Relaxed structures from a DFT study of Ta(CO)4 adsorbed on N-terminated ε-TaN(10-11)

They can include metastable forms and reference structures, such as a clean host or a free molecule. Learned potentials proposed many of the starting structures, and made any amorphous part.

A slab (C4N48O4Ta49), relaxed in rev-vdW-DF2 with the first 56 atoms held:
105
Lattice="10.7408 0 0 0 10.4199 0 0 0 27.5" pbc="T T F"
N 3.712 1.023 6
N 9.083 3.628 6
N 3.712 6.233 6
N 9.083 8.838 6
Ta 5.541 0 6.553
Ta 0.17 2.605 6.553
Ta 5.541 5.21 6.553
Ta 0.17 7.815 6.553
Ta 2.224 0 6.961
N 7.594 0.559 6.961
Ta 7.594 2.605 6.961
N 2.224 3.164 6.961
Ta 2.224 5.21 6.961
N 7.594 5.769 6.961
Ta 7.594 7.815 6.961
N 2.224 8.374 6.961
Ta 9.648 0 7.369
Ta 4.277 2.605 7.369
Ta 9.648 5.21 7.369
Ta 4.277 7.815 7.369
N 0.735 1.023 7.922
N 6.106 3.628 7.922
N 0.735 6.233 7.922
N 6.106 8.838 7.922
N 5.292 1.023 8.447
N 10.662 3.628 8.447
N 5.292 6.233 8.447
N 10.662 8.838 8.447
Ta 7.12 0 9
Ta 1.75 2.605 9
Ta 7.12 5.21 9
Ta 1.75 7.815 9
Ta 3.803 0 9.408
N 9.174 0.559 9.408
Ta 9.174 2.605 9.408
N 3.803 3.164 9.408
Ta 3.803 5.21 9.408
N 9.174 5.769 9.408
Ta 9.174 7.815 9.408
N 3.803 8.374 9.408
Ta 0.486 0 9.816
Ta 5.857 2.605 9.816
Ta 0.486 5.21 9.816
Ta 5.857 7.815 9.816
N 2.315 1.023 10.369
N 7.685 3.628 10.369
N 2.315 6.233 10.369
N 7.685 8.838 10.369
N 6.872 1.023 10.894
N 1.501 3.628 10.894
N 6.872 6.233 10.894
N 1.501 8.838 10.894
Ta 8.7 0 11.447
Ta 3.33 2.605 11.447
Ta 8.7 5.21 11.447
Ta 3.33 7.815 11.447
Ta 0.025 2.589 11.848
N 5.389 3.159 11.85
N 0.024 0.549 11.859
Ta 5.394 5.199 11.854
N 0.002 5.754 11.864
Ta 0.021 7.798 11.858
N 5.376 8.373 11.863
Ta 5.384 10.413 11.862
Ta 2.083 0.018 12.272
Ta 7.444 2.598 12.259
Ta 2.047 5.201 12.272
Ta 7.436 7.796 12.261
N 3.893 1.043 12.79
N 9.284 3.615 12.802
N 3.893 6.226 12.806
N 9.264 8.846 12.781
N 8.424 0.99 13.316
N 3.053 3.615 13.333
N 8.444 6.196 13.365
N 3.035 8.822 13.361
Ta 4.99 2.597 13.916
Ta 4.898 7.825 13.938
Ta 10.366 10.409 13.928
Ta 10.319 5.163 13.954
N 6.951 8.383 14.242
N 1.64 0.609 14.306
Ta 1.499 2.598 14.27
N 7.019 3.152 14.314
Ta 6.908 5.152 14.294
Ta 1.498 7.785 14.252
Ta 6.903 10.415 14.298
N 1.608 5.761 14.357
Ta 9.092 2.576 14.6
Ta 3.7 5.223 14.598
Ta 9.058 7.849 14.648
Ta 3.741 0.001 14.669
N 5.413 1.002 15.123
N 0.042 8.768 15.133
N 10.728 3.517 15.171
N 5.379 6.118 15.214
O 9.566 6.143 15.896
C 4.576 8.714 15.949
C 8.306 6.424 16.172
Ta 6.588 7.506 16.288
O 3.78 9.514 16.571
C 7.056 9.132 17.563
C 6.066 6.547 18.123
O 7.243 10.007 18.297
O 5.816 6.037 19.121

A slab (C4N48O4Ta49), relaxed in rev-vdW-DF2 with the first 56 atoms held:
105
Lattice="10.7408 0 0 0 10.4199 0 0 0 27.5" pbc="T T F"
N 3.712 1.023 6
N 9.083 3.628 6
N 3.712 6.233 6
N 9.083 8.838 6
Ta 5.541 0 6.553
Ta 0.17 2.605 6.553
Ta 5.541 5.21 6.553
Ta 0.17 7.815 6.553
Ta 2.224 0 6.961
N 7.594 0.559 6.961
Ta 7.594 2.605 6.961
N 2.224 3.164 6.961
Ta 2.224 5.21 6.961
N 7.594 5.769 6.961
Ta 7.594 7.815 6.961
N 2.224 8.374 6.961
Ta 9.648 0 7.369
Ta 4.277 2.605 7.369
Ta 9.648 5.21 7.369
Ta 4.277 7.815 7.369
N 0.735 1.023 7.922
N 6.106 3.628 7.922
N 0.735 6.233 7.922
N 6.106 8.838 7.922
N 5.292 1.023 8.447
N 10.662 3.628 8.447
N 5.292 6.233 8.447
N 10.662 8.838 8.447
Ta 7.12 0 9
Ta 1.75 2.605 9
Ta 7.12 5.21 9
Ta 1.75 7.815 9
Ta 3.803 0 9.408
N 9.174 0.559 9.408
Ta 9.174 2.605 9.408
N 3.803 3.164 9.408
Ta 3.803 5.21 9.408
N 9.174 5.769 9.408
Ta 9.174 7.815 9.408
N 3.803 8.374 9.408
Ta 0.486 0 9.816
Ta 5.857 2.605 9.816
Ta 0.486 5.21 9.816
Ta 5.857 7.815 9.816
N 2.315 1.023 10.369
N 7.685 3.628 10.369
N 2.315 6.233 10.369
N 7.685 8.838 10.369
N 6.872 1.023 10.894
N 1.501 3.628 10.894
N 6.872 6.233 10.894
N 1.501 8.838 10.894
Ta 8.7 0 11.447
Ta 3.33 2.605 11.447
Ta 8.7 5.21 11.447
Ta 3.33 7.815 11.447
N 0.018 0.553 11.85
Ta 5.395 10.404 11.848
Ta 0.024 2.594 11.854
N 5.373 3.149 11.864
Ta 5.392 5.193 11.858
N 0.005 5.768 11.863
Ta 0.014 7.808 11.862
N 5.394 8.364 11.859
Ta 7.417 2.596 12.272
Ta 2.066 5.191 12.261
Ta 7.454 7.833 12.272
Ta 2.074 10.413 12.259
N 3.914 1.011 12.802
N 9.264 3.621 12.806
N 3.893 6.241 12.781
N 9.264 8.858 12.79
N 8.424 1.01 13.333
N 3.053 8.805 13.316
N 3.074 3.591 13.365
N 8.405 6.217 13.361
Ta 10.268 5.22 13.938
Ta 4.996 7.804 13.928
Ta 10.361 10.412 13.916
Ta 4.948 2.558 13.954
N 1.581 5.778 14.242
N 1.649 0.547 14.314
Ta 1.538 2.547 14.294
Ta 6.868 5.18 14.252
Ta 1.532 7.811 14.298
N 7.011 8.423 14.306
Ta 6.869 10.413 14.27
N 6.978 3.156 14.357
Ta 9.071 2.618 14.598
Ta 3.687 5.244 14.649
Ta 3.722 10.391 14.6
Ta 9.112 7.816 14.669
N 5.412 6.163 15.134
N 0.043 8.817 15.123
N 5.357 0.912 15.171
N 0.008 3.513 15.213
O 4.195 3.538 15.896
C 9.946 6.108 15.95
C 2.935 3.818 16.172
Ta 1.217 4.899 16.288
O 9.15 6.909 16.57
C 1.68 6.521 17.571
C 0.694 3.931 18.117
O 1.863 7.394 18.308
O 0.441 3.412 19.111

A slab (C4N48O4Ta49), relaxed in rev-vdW-DF2 with the first 56 atoms held:
105
Lattice="10.7408 0 0 0 10.4199 0 0 0 27.5" pbc="T T F"
N 3.712 1.023 6
N 9.083 3.628 6
N 3.712 6.233 6
N 9.083 8.838 6
Ta 5.541 0 6.553
Ta 0.17 2.605 6.553
Ta 5.541 5.21 6.553
Ta 0.17 7.815 6.553
Ta 2.224 0 6.961
N 7.594 0.559 6.961
Ta 7.594 2.605 6.961
N 2.224 3.164 6.961
Ta 2.224 5.21 6.961
N 7.594 5.769 6.961
Ta 7.594 7.815 6.961
N 2.224 8.374 6.961
Ta 9.648 0 7.369
Ta 4.277 2.605 7.369
Ta 9.648 5.21 7.369
Ta 4.277 7.815 7.369
N 0.735 1.023 7.922
N 6.106 3.628 7.922
N 0.735 6.233 7.922
N 6.106 8.838 7.922
N 5.292 1.023 8.447
N 10.662 3.628 8.447
N 5.292 6.233 8.447
N 10.662 8.838 8.447
Ta 7.12 0 9
Ta 1.75 2.605 9
Ta 7.12 5.21 9
Ta 1.75 7.815 9
Ta 3.803 0 9.408
N 9.174 0.559 9.408
Ta 9.174 2.605 9.408
N 3.803 3.164 9.408
Ta 3.803 5.21 9.408
N 9.174 5.769 9.408
Ta 9.174 7.815 9.408
N 3.803 8.374 9.408
Ta 0.486 0 9.816
Ta 5.857 2.605 9.816
Ta 0.486 5.21 9.816
Ta 5.857 7.815 9.816
N 2.315 1.023 10.369
N 7.685 3.628 10.369
N 2.315 6.233 10.369
N 7.685 8.838 10.369
N 6.872 1.023 10.894
N 1.501 3.628 10.894
N 6.872 6.233 10.894
N 1.501 8.838 10.894
Ta 8.7 0 11.447
Ta 3.33 2.605 11.447
Ta 8.7 5.21 11.447
Ta 3.33 7.815 11.447
Ta 0.026 2.584 11.848
N 5.391 3.159 11.844
N 0.005 5.758 11.849
N 0.021 0.545 11.865
Ta 5.397 5.198 11.856
Ta 0.015 7.806 11.859
N 5.377 8.375 11.862
Ta 5.382 10.414 11.864
Ta 2.08 0.011 12.276
Ta 7.444 2.593 12.26
Ta 2.059 5.201 12.27
Ta 7.444 7.799 12.268
N 3.887 1.049 12.779
N 9.28 3.609 12.789
N 3.9 6.223 12.803
N 9.267 8.849 12.784
N 8.412 0.979 13.342
N 3.051 3.613 13.334
N 8.443 6.197 13.338
N 3.037 8.814 13.379
Ta 4.987 2.619 13.903
Ta 10.353 5.169 13.919
Ta 4.907 7.806 13.925
Ta 10.367 10.388 13.94
N 1.625 0.606 14.308
Ta 1.502 2.598 14.269
N 7.023 3.171 14.307
Ta 6.914 5.17 14.266
N 1.626 5.754 14.348
Ta 1.477 7.772 14.264
N 6.949 8.366 14.261
Ta 6.871 10.413 14.314
Ta 9.093 2.61 14.595
Ta 3.731 5.225 14.602
Ta 3.744 0.018 14.655
Ta 9.027 7.772 14.721
N 5.408 1.046 15.113
N 0.021 8.749 15.148
N 10.735 3.557 15.158
N 5.425 6.129 15.241
C 4.737 8.881 15.92
Ta 6.481 7.731 16.345
C 8.564 6.791 16.467
O 3.741 9.498 16.51
C 7.047 9.442 17.449
O 8.003 6.432 17.499
C 5.342 7.185 18.085
O 7.262 10.395 18.072
O 4.657 6.943 18.971

A slab (C4N48O4Ta49), relaxed in rev-vdW-DF2 with the first 56 atoms held:
105
Lattice="10.7408 0 0 0 10.4199 0 0 0 27.5" pbc="T T F"
N 3.712 1.023 6
N 9.083 3.628 6
N 3.712 6.233 6
N 9.083 8.838 6
Ta 5.541 0 6.553
Ta 0.17 2.605 6.553
Ta 5.541 5.21 6.553
Ta 0.17 7.815 6.553
Ta 2.224 0 6.961
N 7.594 0.559 6.961
Ta 7.594 2.605 6.961
N 2.224 3.164 6.961
Ta 2.224 5.21 6.961
N 7.594 5.769 6.961
Ta 7.594 7.815 6.961
N 2.224 8.374 6.961
Ta 9.648 0 7.369
Ta 4.277 2.605 7.369
Ta 9.648 5.21 7.369
Ta 4.277 7.815 7.369
N 0.735 1.023 7.922
N 6.106 3.628 7.922
N 0.735 6.233 7.922
N 6.106 8.838 7.922
N 5.292 1.023 8.447
N 10.662 3.628 8.447
N 5.292 6.233 8.447
N 10.662 8.838 8.447
Ta 7.12 0 9
Ta 1.75 2.605 9
Ta 7.12 5.21 9
Ta 1.75 7.815 9
Ta 3.803 0 9.408
N 9.174 0.559 9.408
Ta 9.174 2.605 9.408
N 3.803 3.164 9.408
Ta 3.803 5.21 9.408
N 9.174 5.769 9.408
Ta 9.174 7.815 9.408
N 3.803 8.374 9.408
Ta 0.486 0 9.816
Ta 5.857 2.605 9.816
Ta 0.486 5.21 9.816
Ta 5.857 7.815 9.816
N 2.315 1.023 10.369
N 7.685 3.628 10.369
N 2.315 6.233 10.369
N 7.685 8.838 10.369
N 6.872 1.023 10.894
N 1.501 3.628 10.894
N 6.872 6.233 10.894
N 1.501 8.838 10.894
Ta 8.7 0 11.447
Ta 3.33 2.605 11.447
Ta 8.7 5.21 11.447
Ta 3.33 7.815 11.447
N 0.01 0.563 11.848
Ta 5.382 10.412 11.848
Ta 0.015 2.609 11.867
N 5.392 3.156 11.858
Ta 5.396 5.197 11.853
N 0.016 5.754 11.861
Ta 0.033 7.793 11.856
N 5.375 8.367 11.865
Ta 7.451 2.624 12.274
Ta 2.072 5.199 12.264
Ta 7.421 7.805 12.281
Ta 2.064 10.408 12.253
N 3.891 1.032 12.772
N 9.269 3.64 12.8
N 3.915 6.226 12.805
N 9.271 8.823 12.807
N 8.4 1.021 13.331
N 3.055 3.599 13.317
N 8.434 6.225 13.366
N 3.079 8.802 13.37
Ta 4.984 2.592 13.93
Ta 10.351 5.193 13.935
Ta 10.295 10.409 13.874
Ta 4.957 7.788 13.952
N 1.574 0.589 14.224
Ta 6.869 0.003 14.312
Ta 1.537 2.612 14.313
N 7.022 3.199 14.33
Ta 6.864 5.197 14.271
N 1.646 5.743 14.321
Ta 1.557 7.75 14.277
N 6.97 8.39 14.353
Ta 3.672 0.039 14.646
Ta 3.728 5.188 14.601
Ta 9.08 7.878 14.623
Ta 9.082 2.568 14.7
N 5.393 0.966 15.153
N 0.003 3.57 15.155
N 5.366 6.137 15.168
N 0.07 8.721 15.185
O 8.713 10.081 15.504
C 9.664 0.775 15.808
O 4.121 8.768 15.959
C 2.9 9.155 16.245
Ta 1.164 10.219 16.254
C 1.589 1.541 17.396
O 1.788 2.45 18.085
C 0.528 9.431 18.136
O 0.198 9.027 19.16

A slab (C4N48O4Ta49), relaxed in rev-vdW-DF2 with the first 56 atoms held:
105
Lattice="10.7408 0 0 0 10.4199 0 0 0 27.5" pbc="T T F"
N 3.712 1.023 6
N 9.083 3.628 6
N 3.712 6.233 6
N 9.083 8.838 6
Ta 5.541 0 6.553
Ta 0.17 2.605 6.553
Ta 5.541 5.21 6.553
Ta 0.17 7.815 6.553
Ta 2.224 0 6.961
N 7.594 0.559 6.961
Ta 7.594 2.605 6.961
N 2.224 3.164 6.961
Ta 2.224 5.21 6.961
N 7.594 5.769 6.961
Ta 7.594 7.815 6.961
N 2.224 8.374 6.961
Ta 9.648 0 7.369
Ta 4.277 2.605 7.369
Ta 9.648 5.21 7.369
Ta 4.277 7.815 7.369
N 0.735 1.023 7.922
N 6.106 3.628 7.922
N 0.735 6.233 7.922
N 6.106 8.838 7.922
N 5.292 1.023 8.447
N 10.662 3.628 8.447
N 5.292 6.233 8.447
N 10.662 8.838 8.447
Ta 7.12 0 9
Ta 1.75 2.605 9
Ta 7.12 5.21 9
Ta 1.75 7.815 9
Ta 3.803 0 9.408
N 9.174 0.559 9.408
Ta 9.174 2.605 9.408
N 3.803 3.164 9.408
Ta 3.803 5.21 9.408
N 9.174 5.769 9.408
Ta 9.174 7.815 9.408
N 3.803 8.374 9.408
Ta 0.486 0 9.816
Ta 5.857 2.605 9.816
Ta 0.486 5.21 9.816
Ta 5.857 7.815 9.816
N 2.315 1.023 10.369
N 7.685 3.628 10.369
N 2.315 6.233 10.369
N 7.685 8.838 10.369
N 6.872 1.023 10.894
N 1.501 3.628 10.894
N 6.872 6.233 10.894
N 1.501 8.838 10.894
Ta 8.7 0 11.447
Ta 3.33 2.605 11.447
Ta 8.7 5.21 11.447
Ta 3.33 7.815 11.447
Ta 5.374 0.004 11.836
N 5.392 3.164 11.85
N 0.018 0.55 11.861
Ta 0.025 2.593 11.852
Ta 5.396 5.207 11.863
N 0.008 5.749 11.862
Ta 0.024 7.795 11.852
N 5.375 8.385 11.854
Ta 7.437 7.789 12.241
Ta 2.075 0.021 12.27
Ta 7.441 2.597 12.273
Ta 2.055 5.201 12.276
N 3.893 1.043 12.782
N 9.282 3.614 12.807
N 3.896 6.241 12.815
N 9.267 8.845 12.771
N 3.069 3.622 13.346
N 3.024 8.836 13.34
N 8.423 0.975 13.359
N 8.453 6.189 13.358
Ta 5.005 2.595 13.926
Ta 10.332 5.162 13.949
Ta 4.888 7.863 13.934
Ta 10.363 10.413 13.924
Ta 1.497 7.79 14.245
N 6.939 8.337 14.186
N 1.637 0.615 14.304
Ta 1.496 2.607 14.267
N 7.026 3.176 14.325
Ta 6.898 5.177 14.303
N 1.619 5.765 14.358
Ta 6.934 10.376 14.462
Ta 9.094 2.569 14.603
Ta 3.726 5.245 14.604
Ta 9.067 7.836 14.625
Ta 3.72 0.02 14.668
N 5.351 1.034 15.149
N 0.04 8.77 15.128
N 10.729 3.522 15.173
N 5.403 6.179 15.261
O 9.536 6.115 15.867
C 4.484 8.696 15.915
C 8.279 6.445 16.145
Ta 6.633 7.609 16.233
C 7.346 9.829 16.451
O 3.772 9.536 16.58
O 7.366 9.377 17.587
C 6.017 6.841 18.177
O 5.697 6.418 19.19
